Relaxed structures: HfMg on amorphous SiO2

The learned potential PET-MAD made the oxide and the electrode by melting and quenching. DFT then relaxed the atoms toward forces of 0.1 eV/Å.

A periodic stack of oxide and electrode (Hf27Mg26O68Si34), relaxed in r2SCAN:
155
Lattice="10.5 0 0 0 10.5 0 0 0 26.0478" pbc="T T T"
Si 5.424 1.8 0.024
O 3.813 8.235 0.006
O 5.103 0.211 0.093
O 3.986 2.507 0.101
Si 2.222 7.91 0.216
O 1.782 6.34 0.258
O 6.434 8.484 0.28
O 8.331 3.952 0.482
O 8.894 9.629 0.498
Si 4.989 9.178 0.598
Si 2.742 3.19 0.838
Si 7.798 8.635 1.141
O 6.469 2.201 1.2
O 8.521 7.176 1.36
O 1.743 8.824 1.472
O 1.89 2.129 1.713
Si 7.853 2.915 1.675
O 3.358 4.319 1.818
O 8.98 1.767 2.03
O 4.757 9.233 2.2
O 7.346 9.129 2.616
Si 8.795 6.702 2.863
O 0.015 10.114 2.915
Si 1.546 9.479 2.961
O 7.538 3.671 3.098
O 9.791 5.404 3.204
Si 9.682 0.968 3.277
Si 1.898 1.865 3.307
Si 5.891 9.457 3.322
O 2.405 0.316 3.421
Si 3.587 4.339 3.417
O 7.433 6.5 3.732
O 6.058 0.505 3.772
O 5.08 3.916 3.798
O 9.749 7.665 3.836
O 0.359 1.961 3.92
O 3.312 5.866 3.851
O 2.672 3.102 4.017
O 2.051 8.3 3.963
Si 6.541 3.72 4.394
O 8.614 0.731 4.459
Si 10.236 6.263 4.566
O 5.52 8.613 4.617
Si 2.569 6.987 4.773
Si 7.077 0.86 4.987
O 1.185 6.144 5.17
O 6.758 2.408 5.313
Si 7.536 6.318 5.366
O 6.74 4.897 5.558
O 9.131 5.981 5.751
Mg 0.219 2.668 6.122
O 3.259 7.146 6.182
O 7.146 7.611 6.2
O 6.841 10.319 6.221
Si 5.894 8.79 6.267
Mg 2.289 5.508 7.383
Mg 1.668 0.277 7.495
Mg 9.566 5.83 7.889
Hf 3.947 8.173 7.95
Hf 6.146 4.495 8.055
Mg 8.886 9.617 8.24
Hf 3.746 2.922 8.331
Hf 5.757 0.048 8.499
Mg 1.047 8.231 8.721
Mg 8.453 2.072 8.788
Hf 0.94 2.937 8.925
Hf 6.66 7.238 9.093
Hf 4.038 5.787 9.765
Hf 3.081 0.622 10.009
Mg 8.52 4.605 10.054
Hf 5.787 2.414 10.335
Hf 0.149 0.264 10.468
Hf 1.136 5.729 10.484
Hf 9.198 7.778 10.597
Mg 4.757 8.621 10.847
Hf 7.553 0.06 11.091
Hf 2.8 3.33 11.274
Mg 10.258 3.067 11.621
Hf 6.231 5.261 11.575
Hf 1.784 8.583 11.57
Mg 4.897 0.573 12.53
Mg 3.593 6.08 12.776
Hf 6.938 7.913 12.79
Hf 7.425 2.923 12.914
Hf 9.055 5.758 12.886
Hf 1.928 0.875 12.998
Hf 9.663 9.323 13.021
Mg 4.425 3.275 13.82
Hf 1.286 4.038 13.993
Mg 3.739 8.739 14.013
Hf 9.834 1.595 14.103
Mg 1.117 7.055 14.105
Mg 7.068 0.004 14.365
Hf 6.591 5.482 14.548
Hf 9.165 4.162 15.413
Hf 8.852 7.584 15.371
Hf 0.82 9.781 15.426
Mg 3.908 0.647 15.685
Mg 3.615 5.683 15.796
Mg 6.6 2.657 15.973
Mg 5.926 8.236 16.104
Mg 1.113 2.179 16.434
Mg 8.764 0.327 16.695
Mg 0.743 5.937 16.837
Mg 2.838 8.431 17.175
Mg 7.691 5.805 17.473
Mg 10.304 8.62 18.137
O 3.373 10.13 19.842
O 3.359 2.488 19.992
O 4.678 4.988 19.987
O 7.891 0.819 20.12
O 5.026 7.768 20.141
O 9.957 9.471 20.294
Si 2.975 1.041 20.618
O 5.839 2.709 20.574
Si 4.562 9.277 20.592
Si 4.425 3.525 20.688
O 5.651 10.492 20.673
O 1.364 0.943 20.77
Si 6.554 1.321 20.933
Si 4.924 6.315 20.928
Si 8.609 10.175 21.019
Si 0.421 10.319 21.403
O 7.557 9.168 21.741
O 6.226 5.913 21.885
O 3.632 6.378 21.925
O 9.588 0.448 22.102
O 3.701 1.047 22.107
O 4.018 9.005 22.105
O 3.875 3.839 22.209
O 7.137 1.548 22.445
O 1.181 9.412 22.491
Si 3.572 5.213 23.06
Si 4.115 10.293 23.078
Si 6.919 9.102 23.264
Si 6.259 6.115 23.535
O 6.228 7.717 23.627
O 5.688 10.18 23.567
O 2.155 5.307 23.839
Si 7.477 2.093 23.926
O 8.43 3.4 23.891
O 4.853 5.461 24.066
O 8.284 9.22 24.118
Si 1.436 9.679 24.076
O 2.936 10.326 24.209
O 7.508 5.638 24.476
O 6.054 2.324 24.671
O 0.173 10.485 24.714
O 8.297 1.122 24.925
O 1.47 8.302 24.884
Si 8.63 4.562 25.015
O 10.151 5.186 24.983
Si 9.101 10.246 25.058
Si 1.279 5.208 25.22
O 1.687 3.781 25.84

A periodic stack of oxide and electrode (Hf27Mg26O68Si34), relaxed in r2SCAN:
155
Lattice="10.5 0 0 0 10.5 0 0 0 26.773" pbc="T T T"
O 3.598 10.303 0.039
O 1.051 5.582 0.235
O 2.602 3.424 0.506
O 5.13 8.271 0.811
Si 6.537 7.513 1.036
O 7.681 8.657 1.189
Si 4.192 9.481 1.284
O 9.916 7.403 1.386
Si 0.383 6.127 1.634
O 1.497 1.235 1.664
O 9.823 10.094 1.828
Si 2.431 2.57 1.887
Si 9.074 8.659 2.002
O 2.899 8.81 1.99
O 5.091 10.438 2.24
O 10.068 4.857 2.258
O 6.51 6.474 2.277
Si 0.201 0.755 2.547
O 3.846 2.17 2.508
O 1.474 6.675 2.699
O 4.044 6.544 2.823
O 9.923 2.17 2.868
O 1.675 3.498 2.976
Si 2.809 7.532 2.994
Si 0.08 3.634 3.214
Si 4.712 1.082 3.337
Si 5.47 6.265 3.576
O 8.683 8.464 3.555
O 0.713 0.075 3.933
O 5.951 1.857 4.005
O 5.387 4.933 4.41
O 3.833 0.291 4.452
O 7.859 3.748 4.532
O 2.854 8.188 4.471
O 5.811 7.49 4.619
O 10.358 4.098 4.751
O 8.943 6.32 4.999
Si 6.951 2.498 5.118
Si 8.838 7.946 5.066
Si 8.937 4.707 5.279
Si 3.39 9.479 5.291
Si 0.531 10.133 5.474
O 7.9 1.256 5.576
O 10.165 8.747 5.623
O 7.624 8.381 6.101
O 2.027 9.912 6.113
O 10.315 0.831 6.308
Mg 5.131 4.794 6.322
Si 5.962 7.732 6.272
O 4.643 9.044 6.264
O 6.267 3.114 6.468
O 8.831 4.531 6.89
Si 8.632 0.877 7.035
Mg 0.452 2.266 7.619
Hf 7.369 3.59 8.229
Mg 4.369 8.987 8.244
Hf 9.583 5.827 8.392
Hf 8.309 8.594 8.36
Mg 2.617 6.098 8.632
Mg 0.928 8.658 8.682
Mg 3.244 3.205 8.915
Hf 5.93 6.417 8.946
Hf 8.586 1.108 9.598
Mg 4.782 0.882 10.023
Mg 1.592 0.653 10.091
Hf 0.484 3.847 10.128
Hf 6.584 9.068 10.628
Hf 5.521 3.773 10.792
Hf 3.219 8.377 10.819
Hf 8.177 6.726 10.936
Hf 0.643 6.749 11.004
Hf 8.334 3.79 11.312
Hf 9.631 9.312 11.287
Hf 2.956 5.148 11.566
Hf 7.062 1.227 12.279
Hf 10.143 1.677 12.262
Hf 3.189 2.243 12.314
Mg 5.438 6.678 12.275
Mg 4.708 9.909 12.897
Hf 0.362 4.714 13.121
Hf 1.795 10.059 13.164
Hf 7.487 8.794 13.482
Hf 2.559 7.207 13.553
Mg 5.823 3.562 13.669
Mg 8.021 5.749 13.839
Hf 10.3 7.681 14.529
Hf 8.687 2.852 14.57
Hf 3.174 4.377 14.575
Hf 1.23 2.187 14.682
Hf 9.755 10.401 14.76
Hf 4.015 1.404 15.133
Mg 5.539 6.244 15.257
Mg 6.879 0.589 15.531
Mg 4.752 8.913 15.66
Mg 0.479 4.855 16.1
Mg 1.87 9.696 16.198
Mg 7.726 8.227 16.372
Mg 6.007 3.303 16.563
Mg 2.74 6.672 16.722
Mg 8.22 5.307 16.853
Mg 9.598 2.188 17.255
Mg 3.011 3.292 17.336
Mg 10.432 7.642 17.66
Mg 4.62 0.55 18.002
Mg 5.34 5.815 18.274
O 10.208 2.574 19.277
O 4.594 0.507 20.286
O 2.051 1.717 20.263
O 8.12 3.827 20.416
O 5.645 5.337 20.357
O 10.475 0.072 20.51
Si 0.458 1.607 20.46
Si 9.727 3.672 20.495
O 10.261 7.829 20.522
Si 3.553 1.745 20.836
O 10.356 5.146 20.815
O 4.207 3.204 20.908
Si 7.157 4.987 21.027
O 8.053 6.317 21.171
Si 9.672 6.526 21.346
Si 10.406 9.224 21.412
O 10.367 2.631 21.601
Si 4.893 4.464 21.63
Si 4.593 10.35 21.855
O 3.847 8.921 21.98
O 3.568 1.059 22.332
O 6.384 4.293 22.313
O 1.236 9.129 22.332
O 9.032 9.222 22.3
O 3.842 5.082 22.652
O 5.981 10.375 22.677
O 9.875 6.902 22.938
Si 2.618 8.675 23.048
O 2.554 7.13 23.497
Si 8.946 8.133 23.545
O 10.305 1.112 23.877
O 7.531 7.42 23.857
Si 3.558 5.96 24.004
Si 6.157 10.478 24.319
O 4.988 6.598 24.437
O 2.96 9.533 24.359
O 7.657 0.535 24.649
O 4.883 0.856 24.835
O 9.433 9.099 24.777
Si 9.261 0.245 24.858
Si 6.29 7.438 24.927
O 5.933 9.022 24.985
O 2.831 5.045 25.13
O 2.181 1.316 25.228
Si 0.624 1.758 25.2
Si 3.412 0.274 25.301
O 0.715 3.371 25.457
O 10.011 0.95 26.165
Si 1.799 4.367 26.219
O 6.781 6.827 26.338

A periodic stack of oxide and electrode (Hf27Mg26O68Si34), relaxed in r2SCAN:
155
Lattice="10.5 0 0 0 10.5 0 0 0 26.9156" pbc="T T T"
Si 1.536 9.703 0.048
O 3.603 6.9 0.062
Si 2.942 5.444 0.262
O 0.584 2.238 0.484
Si 0.29 6.874 0.544
O 1.417 5.728 0.758
O 6.356 8.408 1.324
Si 3.774 2.84 1.368
O 3.661 4.47 1.356
O 1.37 10.433 1.492
Si 1.122 1.507 1.846
O 10.033 7.354 1.88
O 5.167 2.285 1.959
O 2.535 2.216 2.226
O 6.983 0.304 2.422
Si 6.742 9.192 2.68
Si 6.174 1.6 3.006
O 0.035 1.582 3.05
Si 9.404 7.495 3.345
O 8.115 8.511 3.317
O 7.112 2.795 3.606
O 5.39 9.097 3.596
O 8.94 5.973 3.715
O 5.381 1.056 4.308
O 10.442 3.781 4.399
O 0.1 7.831 4.429
Si 10.334 2.148 4.561
O 4.274 4.556 4.706
Si 4.757 10.111 4.717
Si 9.499 4.997 4.851
O 3.145 10.408 4.873
Si 7.513 2.934 5.176
O 8.835 1.921 5.258
O 1.037 1.54 5.44
O 2.19 6.246 5.385
O 8.182 4.383 5.61
Si 3.721 5.777 5.696
Si 0.824 7.094 5.727
O 4.655 7.072 5.747
Si 2.493 0.991 5.95
Si 4.547 3.488 5.946
O 3.522 2.269 6.013
O 10.206 5.867 6.041
O 6.121 2.99 6.06
O 5.284 9.581 6.138
O 3.993 4.697 7.018
O 1.012 8.051 6.985
Si 4.865 8.188 7.028
O 2.378 0.395 7.428
Mg 8.596 5.375 7.592
Mg 7.364 8.523 7.905
Mg 2.483 8.997 8.154
Mg 10.231 7.907 8.505
Mg 2.773 1.364 9.162
Mg 3.764 4.789 9.185
Hf 4.944 7.863 9.561
Hf 5.887 0.456 9.676
Hf 6.794 3.721 9.785
Mg 9.736 2.561 9.898
Mg 0.321 5.444 9.977
Mg 8.876 10.078 10.033
Hf 7.902 6.666 10.094
Hf 4.71 2.439 11.497
Hf 3.746 9.885 11.498
Mg 0.748 0.471 11.643
Mg 1.759 3.564 11.628
Hf 5.581 5.638 11.607
Hf 2.781 6.765 11.572
Mg 10.209 7.923 11.676
Hf 6.625 8.904 11.738
Mg 7.771 1.551 11.862
Mg 8.769 4.543 11.99
Hf 5.689 0.371 13.682
Hf 0.639 5.744 13.7
Mg 7.883 6.823 13.668
Hf 8.955 9.94 13.748
Hf 2.693 1.562 13.797
Hf 10.139 2.494 13.768
Mg 6.665 3.562 13.812
Hf 3.575 4.821 13.776
Hf 4.669 7.881 13.751
Hf 1.697 8.862 13.826
Hf 0.479 0.459 15.819
Hf 8.05 1.483 15.771
Hf 1.549 3.711 15.788
Hf 9.01 4.684 15.815
Hf 2.611 6.759 15.815
Hf 9.96 7.81 15.781
Hf 6.863 8.871 15.845
Mg 4.751 2.596 15.851
Hf 5.809 5.835 15.935
Mg 3.69 9.939 15.922
Hf 8.936 9.931 17.701
Mg 2.596 1.53 17.825
Hf 7.897 6.9 17.796
Mg 10.011 2.627 17.889
Mg 3.706 4.699 17.877
Mg 0.484 5.741 17.854
Mg 1.512 8.864 17.875
Mg 4.726 7.824 17.954
Mg 5.985 0.603 18.18
Mg 6.858 3.537 18.174
O 6.426 2.07 19.626
Si 9.566 0.883 20.039
O 10.184 2.589 19.989
O 0.659 7.854 20.607
O 0.854 5.021 20.684
O 0.359 0.106 20.792
Si 6.795 1.436 21.058
O 5.933 0.015 21.179
O 8.39 1.117 21.193
Si 0.077 3.609 21.184
Si 0.986 6.48 21.458
Si 0.391 9.2 21.565
O 9.302 4.153 22.072
O 2.456 6.734 22.125
O 9.415 9.018 22.19
O 0.985 2.779 22.255
O 6.409 2.281 22.421
O 4.28 8.708 22.363
Si 5.534 9.721 22.546
O 10.323 6.486 22.594
O 1.63 9.16 22.633
Si 2.864 8.122 22.911
O 6.861 8.888 23.019
Si 9.699 5.168 23.291
Si 8.421 9.123 23.435
O 5.109 0.371 23.63
Si 5.775 1.855 23.852
Si 0.917 3.005 23.862
O 8.544 0.073 24.133
O 0.48 4.551 24.089
O 8.466 5.51 24.271
O 4.784 3.025 24.364
O 2.305 2.555 24.498
O 2.986 7.817 24.499
O 8.904 8.05 24.541
O 10.304 2.201 24.703
O 6.783 1.682 25.114
Si 3.518 3.165 25.346
Si 8.583 6.712 25.366
Si 7.845 0.546 25.516
O 3.118 4.686 25.747
O 5.235 8.421 25.711
O 0.777 0.114 25.876
Si 3.682 8.134 25.925
Si 10.417 1.464 26.127
O 7.277 6.993 26.259
O 7.308 9.74 26.272
O 9.767 6.296 26.37
O 8.9 1.169 26.561
Si 6.542 8.387 26.637
O 3.087 9.49 26.587
O 3.709 2.344 26.734
O 0.922 8.226 26.883

A periodic stack of oxide and electrode (Hf27Mg26O68Si34), relaxed in r2SCAN:
155
Lattice="10.5 0 0 0 10.5 0 0 0 25.8881" pbc="T T T"
Si 1.548 2.167 0.043
O 3.443 8.593 0.247
Si 7.446 3.855 0.284
O 6.178 4.856 0.277
O 0.128 2.61 0.715
Si 4.68 5.259 0.754
O 8.75 4.518 0.976
O 2.657 2.078 1.189
O 7.11 2.53 1.162
O 8.643 9.077 1.234
O 0.788 5.048 1.399
Si 10.136 3.916 1.531
O 4.612 6.646 1.606
Si 3.526 7.846 1.701
O 4.175 4.115 1.765
O 2.069 7.249 2.038
Si 3.686 2.673 2.274
O 4.96 1.665 2.36
Si 0.862 6.297 2.427
O 9.946 7.084 2.368
Si 6.493 2.122 2.598
Si 9.353 8.564 2.581
O 3.881 8.88 2.878
O 9.97 3.622 3.135
O 0.096 9.455 3.11
O 7.414 0.971 3.309
O 3.004 2.879 3.723
O 6.44 3.375 3.657
O 8.179 8.649 3.708
O 1.002 5.64 3.914
O 7.446 6.13 3.911
O 1.361 0.96 4.144
Si 0.096 4.391 4.429
Si 4.3 8.962 4.442
Si 7.187 7.651 4.461
Si 0.401 10.229 4.503
O 5.684 8.109 4.564
O 4.607 0.007 4.797
Si 8.019 0.879 4.832
Si 2.096 2.208 4.888
O 9.469 0.276 5.02
Si 6.664 3.189 5.261
O 0.951 3.345 5.322
O 8.082 2.399 5.407
O 9.432 4.999 5.396
Si 7.957 5.625 5.392
O 3.221 8.378 5.463
O 6.988 0.064 5.797
O 0.878 9.364 5.781
O 5.523 2.252 5.89
Si 5.449 0.625 6.036
O 6.859 4.612 5.998
O 7.781 7.185 5.995
O 2.833 1.74 6.203
Si 2.234 8.698 6.813
O 4.935 0.174 7.477
Mg 10.391 10.062 7.573
Mg 0.168 3.285 7.891
Hf 2.9 0.881 8.044
Mg 7.565 7.928 7.962
Mg 1.873 6.167 8.106
Mg 8.04 0.815 8.89
Mg 4.635 6.641 9.04
Hf 5.064 9.527 9.374
Mg 9.871 6.707 9.5
Hf 1.925 8.943 9.458
Mg 7.718 4.475 9.552
Mg 2.813 3.514 9.743
Hf 0.548 1.23 9.909
Mg 5.598 2.172 9.964
Hf 9.409 9.444 10.696
Hf 7.042 7.449 10.81
Hf 0.077 4.157 11.047
Hf 2.053 6.379 11.215
Hf 3.386 0.694 11.267
Mg 5.067 4.962 11.261
Hf 8.416 2.024 11.558
Hf 6.624 10.225 11.812
Hf 4.387 8.067 12.197
Mg 7.746 4.787 12.629
Hf 9.865 7.046 12.561
Mg 0.608 1.569 12.844
Hf 1.567 9.135 12.752
Hf 2.842 3.618 12.864
Hf 5.626 2.446 13.021
Mg 9.213 9.925 13.822
Mg 7.073 7.682 13.865
Hf 2.104 6.493 14.116
Hf 4.947 5.454 14.22
Hf 10.407 4.428 14.252
Hf 3.255 0.795 14.526
Hf 8.259 2.371 14.674
Mg 6.298 10.456 14.818
Hf 4.138 8.309 15.363
Hf 7.703 5.162 15.575
Hf 9.867 7.137 15.623
Hf 0.453 1.585 15.75
Mg 2.577 3.737 15.871
Mg 5.346 2.792 15.994
Hf 1.363 9.354 16
Mg 8.731 10.264 16.73
Mg 6.917 7.904 16.792
Mg 10.233 4.267 17.194
Mg 1.881 6.555 17.189
Mg 4.922 5.698 17.288
Mg 5.596 0.234 17.625
Hf 2.66 1.155 17.697
Mg 3.543 8.789 18.305
O 5.223 4.376 18.805
Mg 0.619 9.943 18.859
Si 4.094 2.985 19.235
O 1.502 1.259 19.63
O 7.69 3.339 19.742
O 2.658 3.632 19.903
O 10.353 3.3 20.115
Si 6.213 3.998 20.085
Si 1.409 2.699 20.371
O 9.063 1.072 20.64
Si 8.912 2.72 20.615
O 5.161 2.881 20.607
O 10.389 9.244 20.662
O 8.509 7.039 20.879
O 6.46 5.337 20.987
Si 9.533 8.081 21.545
Si 9.688 10.478 21.628
Si 7.392 6.316 21.855
O 1.475 2.683 22.017
O 8.501 3.018 22.151
O 8.724 9.329 22.294
O 10.464 7.255 22.572
O 6.636 7.547 22.588
O 0.149 0.536 22.795
O 2.342 4.942 23.028
O 8.146 5.48 23.014
Si 1.366 3.667 23.277
Si 8.731 4.018 23.388
O 10.328 4.107 23.593
O 3.228 7.315 23.72
O 4.907 9.319 23.793
Si 6.257 8.357 23.93
Si 0.304 7.529 24.146
O 1.079 8.954 24.15
Si 2.634 5.92 24.271
Si 0.456 10.431 24.288
O 1.927 3.13 24.7
O 7.907 3.466 24.666
Si 4.118 8.217 24.717
O 1.169 6.371 24.838
O 7.336 9.182 24.76
O 5.505 7.341 24.98
O 9.457 7.71 25.019
O 9.558 10.384 25.079
O 1.47 0.735 25.207
O 3.607 5.337 25.418
Si 8.732 9.076 25.518

A periodic stack of oxide and electrode (Hf27Mg26O68Si34), relaxed in r2SCAN:
155
Lattice="10.5 0 0 0 10.5 0 0 0 26.8388" pbc="T T T"
Si 0.814 0.277 0.109
O 5.731 4.331 0.189
Si 0.874 5.889 0.465
O 1.517 1.69 0.597
Si 0.52 2.979 0.766
O 7.706 9.331 0.909
O 4.956 7.709 1.059
O 0.948 4.457 1.231
O 1.075 9.665 1.261
O 0.661 7.077 1.555
Si 5.681 4.904 1.682
O 9.919 2.568 1.903
O 6.931 6.001 1.856
O 4.258 5.55 2.149
Si 1.307 8.394 2.254
Si 4.258 7.179 2.412
Si 7.695 9.633 2.486
O 2.835 7.943 2.589
O 6.245 10.387 2.713
O 9.09 10.414 2.846
O 6.34 3.953 2.879
O 9.005 4.759 3.042
Si 7.464 5.145 3.156
Si 9.782 3.382 3.289
O 7.626 8.377 3.523
O 0.602 8.928 3.641
O 5.152 7.46 3.728
O 1.007 1.052 3.934
O 0.745 3.665 3.928
Si 10.337 10.35 3.913
Si 5.629 0.309 4.134
O 4.393 1.352 4.147
O 8.987 2.519 4.404
Si 6.62 7.481 4.446
O 7.22 5.97 4.511
Si 1.315 2.44 4.811
O 6.896 0.994 4.878
O 2.795 2.938 5.248
O 5.08 9.708 5.207
O 9.625 0.1 5.375
Si 3.915 1.814 5.648
Si 9.374 1.679 5.747
O 6.593 7.92 6.01
O 0.369 2.253 6.177
Si 6.707 1.337 6.44
O 5.307 2.211 6.502
O 3.027 0.855 6.588
Si 5.578 9.054 6.709
O 8.184 1.929 6.836
Mg 2.751 9.464 6.935
O 6.578 10.411 7.249
Mg 2.021 1.903 8.103
Mg 2.955 5.322 8.516
Mg 6.621 6.09 8.632
Mg 0.863 8.091 8.792
Mg 4.251 8.134 9.05
Mg 7.558 10.371 9.083
Mg 0.115 4.654 9.178
Mg 5.16 3.164 9.315
Mg 9.852 1.91 9.982
Mg 9.08 6.716 10.379
Mg 4.74 0.53 10.641
Mg 1.914 10.4 10.554
Hf 2.389 3.294 10.887
Hf 4.704 5.703 10.868
Hf 7.649 4.031 11.007
Hf 6.701 8.328 11.201
Hf 9.546 9.528 11.246
Hf 1.703 6.478 11.351
Hf 7.501 0.98 11.973
Hf 3.859 8.369 12.081
Hf 10.321 4.483 12.167
Hf 5.212 3.164 12.495
Hf 0.196 1.529 12.765
Hf 6.672 5.806 13.278
Hf 8.891 7.52 13.347
Hf 1.078 8.974 13.266
Hf 3.487 0.546 13.55
Hf 3.717 5.853 13.683
Hf 8.355 3.238 13.93
Hf 2.299 3.272 13.927
Hf 6.123 8.815 14.034
Hf 8.998 10.402 14.386
Mg 0.747 5.98 14.641
Mg 6.211 1.189 14.802
Hf 5.737 4.071 15.388
Mg 2.981 8.268 15.424
Hf 1.283 0.657 15.476
Hf 8.443 5.634 16.103
Hf 5.49 6.746 16.143
Hf 0.127 3.397 16.221
Mg 0.049 8.386 16.15
Mg 3.771 1.975 16.409
Hf 2.967 4.908 16.355
Mg 7.768 8.69 16.618
Mg 7.948 2.252 16.849
Mg 4.995 9.761 16.84
Hf 0.597 5.965 17.919
Mg 0.17 1.159 18.361
Si 9.249 4.169 18.369
Mg 5.179 4.502 18.4
Mg 3.465 7.273 18.397
Mg 2.061 3.328 18.648
Mg 7.149 6.6 18.719
O 1.8 6.688 19.526
O 1.313 1.981 19.822
O 8.633 3.768 19.942
O 6.361 5.145 19.854
Si 7.554 4.625 20.798
Si 1.868 6.514 21.131
Si 1.358 1.475 21.329
O 8.281 6.012 21.331
O 2.377 0.19 21.468
O 10.361 0.718 21.519
O 2.755 5.179 21.526
O 9.376 8.391 21.55
O 2.507 7.934 21.667
O 0.406 6.26 21.765
O 6.97 3.758 22.04
Si 9.434 6.836 22.107
Si 9.827 9.824 22.231
O 1.863 2.74 22.325
Si 2.206 9.363 22.378
O 4.403 3.326 22.679
Si 2.907 3.997 22.661
O 0.684 9.354 23.005
O 8.439 10.218 22.952
Si 5.968 3.099 23.111
O 6.429 1.524 23.301
O 9.222 6.6 23.702
O 3.158 9.582 23.666
Si 7.728 0.774 23.931
O 2.689 4.86 24.074
O 8.875 1.87 24.321
O 6.157 3.795 24.55
O 2.026 7.509 24.676
Si 2.496 9.051 25.042
Si 2.842 6.137 25.084
Si 8.979 6.536 25.302
O 7.433 10.49 25.328
O 4.388 6.58 25.373
O 1.397 10.106 25.595
O 7.79 5.485 25.682
O 8.727 8.084 25.725
O 6.199 8.337 25.742
Si 9.15 2.105 25.894
Si 6.917 4.133 25.919
O 10.347 3.165 26.135
O 10.26 6.035 26.153
O 3.636 8.982 26.173
Si 7.549 9.095 26.162
Si 4.797 7.863 26.306
O 7.805 2.857 26.448
O 9.755 0.727 26.608
O 2.312 5.85 26.579

A periodic stack of oxide and electrode (Hf27Mg26O68Si34), relaxed in r2SCAN:
155
Lattice="10.5 0 0 0 10.5 0 0 0 25.0518" pbc="T T T"
O 8.98 2.486 0.543
Si 6.631 4.741 0.511
Si 3.825 5.761 0.726
O 5.436 9.415 0.717
O 3.005 4.351 0.867
O 7.995 9.656 0.878
Si 4.117 10.358 0.995
O 0.69 5.381 1.136
O 5.353 5.485 1.083
Si 0.327 6.962 1.119
O 9.206 7.017 1.19
O 0.92 2.684 1.41
O 2.924 9.351 1.391
Si 1.601 4.157 1.656
O 7.773 4.726 1.664
Si 9.919 2.162 1.814
O 3.337 6.764 1.873
O 9.771 0.575 2.237
O 4.203 0.969 2.177
Si 8.429 6.075 2.256
O 1.059 7.805 2.308
Si 8.309 10.294 2.343
Si 2.665 8.123 2.406
O 7.31 1.032 2.642
O 7.213 6.884 2.923
O 9.408 3.117 3.016
O 1.789 4.259 3.265
O 5.62 2.903 3.387
O 9.601 5.825 3.352
Si 4.436 1.732 3.592
O 8.068 9.24 3.584
O 3.327 8.514 3.827
Si 6.738 1.804 3.939
Si 7.338 7.873 4.19
O 3.048 2.199 4.273
O 5.501 0.874 4.563
Si 9.391 3.075 4.625
Si 1.888 3.312 4.567
O 5.829 7.959 4.78
O 7.989 2.24 4.909
O 0.433 2.59 4.941
Si 9.673 6.075 4.946
Si 4.188 7.976 5.133
O 8.456 7.171 5.231
O 9.155 4.521 5.437
O 0.65 6.335 5.494
O 3.451 6.529 5.459
O 2.164 4.234 5.872
Si 2.129 5.95 6.398
O 4.039 8.951 6.397
Mg 8.34 4.429 7.404
Mg 8.765 10.334 7.383
Mg 1.224 3.512 7.689
Mg 2.645 8.507 7.754
Mg 5.298 9.591 7.84
Mg 6.451 2.113 7.927
Hf 4.62 4.829 8.17
Mg 7.697 7.393 8.349
Mg 0.951 0.591 8.588
Mg 3.753 1.931 9.081
Hf 2.142 5.946 9.243
Hf 8.999 2.191 9.498
Hf 0.135 8.366 9.686
Hf 6.971 4.841 9.951
Hf 7.584 10.032 9.979
Hf 5 7.149 10.09
Hf 9.921 5.408 10.218
Hf 1.284 2.974 10.594
Hf 2.824 9.832 10.573
Hf 6.185 2.126 10.979
Hf 4.051 4.479 11.124
Hf 7.954 7.539 11.3
Hf 0.028 0.207 11.596
Hf 2.637 7.25 11.96
Hf 9.052 3.22 12.145
Hf 5.287 9.443 12.202
Hf 3.693 1.688 12.609
Mg 10.391 7.944 12.742
Hf 1.054 4.874 12.803
Hf 6.114 5.858 12.771
Hf 7.714 0.44 12.903
Hf 2.431 9.825 13.67
Mg 0.885 2.051 13.811
Mg 6.197 3.016 13.92
Hf 8.896 5.629 13.939
Hf 7.345 8.271 14.248
Mg 3.657 4.574 14.268
Hf 4.358 7.614 14.544
Hf 9.912 10.01 14.753
Hf 5.347 0.04 14.901
Mg 1.323 7.135 15.026
Mg 8.758 2.594 15.204
Mg 3.198 1.994 15.754
Mg 6.452 5.535 15.76
Mg 0.77 4.296 15.902
Mg 9.162 7.379 16.626
Mg 2.789 9.417 16.646
Mg 0.475 1.216 16.918
Mg 7.962 10.484 16.926
Mg 3.563 5.854 16.995
Mg 5.87 8.261 17.153
Mg 5.231 0.848 18.062
Mg 0.933 5.965 18.42
O 7.13 0.633 18.66
O 9.431 1.49 19.565
Si 6.628 8.127 19.743
O 1.768 1.493 19.842
Si 7.843 1.223 19.961
O 6.209 6.538 20.001
O 4.516 2.027 20.097
O 7.083 2.627 20.324
O 1.335 5.47 20.428
Si 0.247 1.62 20.48
Si 3.06 1.765 20.823
O 7.955 8.282 20.876
O 5.752 9.139 20.87
Si 5.655 2.854 21.021
O 5.311 4.415 21.116
O 0.149 3.116 21.161
O 7.736 0.355 21.343
Si 6.21 5.744 21.384
O 0.213 0.405 21.516
O 2.706 3.203 21.515
Si 1.376 4.108 21.468
O 3.182 6.871 21.743
Si 1.653 6.443 21.779
Si 7.121 9.39 21.751
O 3.296 0.616 21.921
O 7.678 5.232 21.883
O 0.748 7.719 22.09
O 5.519 2.238 22.522
O 5.587 6.698 22.555
O 1.391 5.126 22.744
Si 4.146 7.259 22.995
Si 0.238 0.205 23.103
O 7.97 2.401 23.189
O 3.966 8.854 23.225
Si 8.426 5.492 23.293
O 9.131 6.914 23.259
Si 3.213 10.283 23.311
Si 10.318 7.949 23.422
O 6.962 9.225 23.389
O 9.744 9.472 23.451
O 1.642 10.124 23.606
O 10.467 1.684 23.704
O 9.501 4.32 23.7
Si 6.49 2.23 23.812
Si 9.289 2.747 24.033
O 3.67 6.458 24.323
O 7.281 5.628 24.401
O 3.776 0.569 24.615
O 6.481 0.899 24.661
O 0.706 7.611 24.733
O 6.147 3.361 24.903
Si 6.752 9.843 24.889
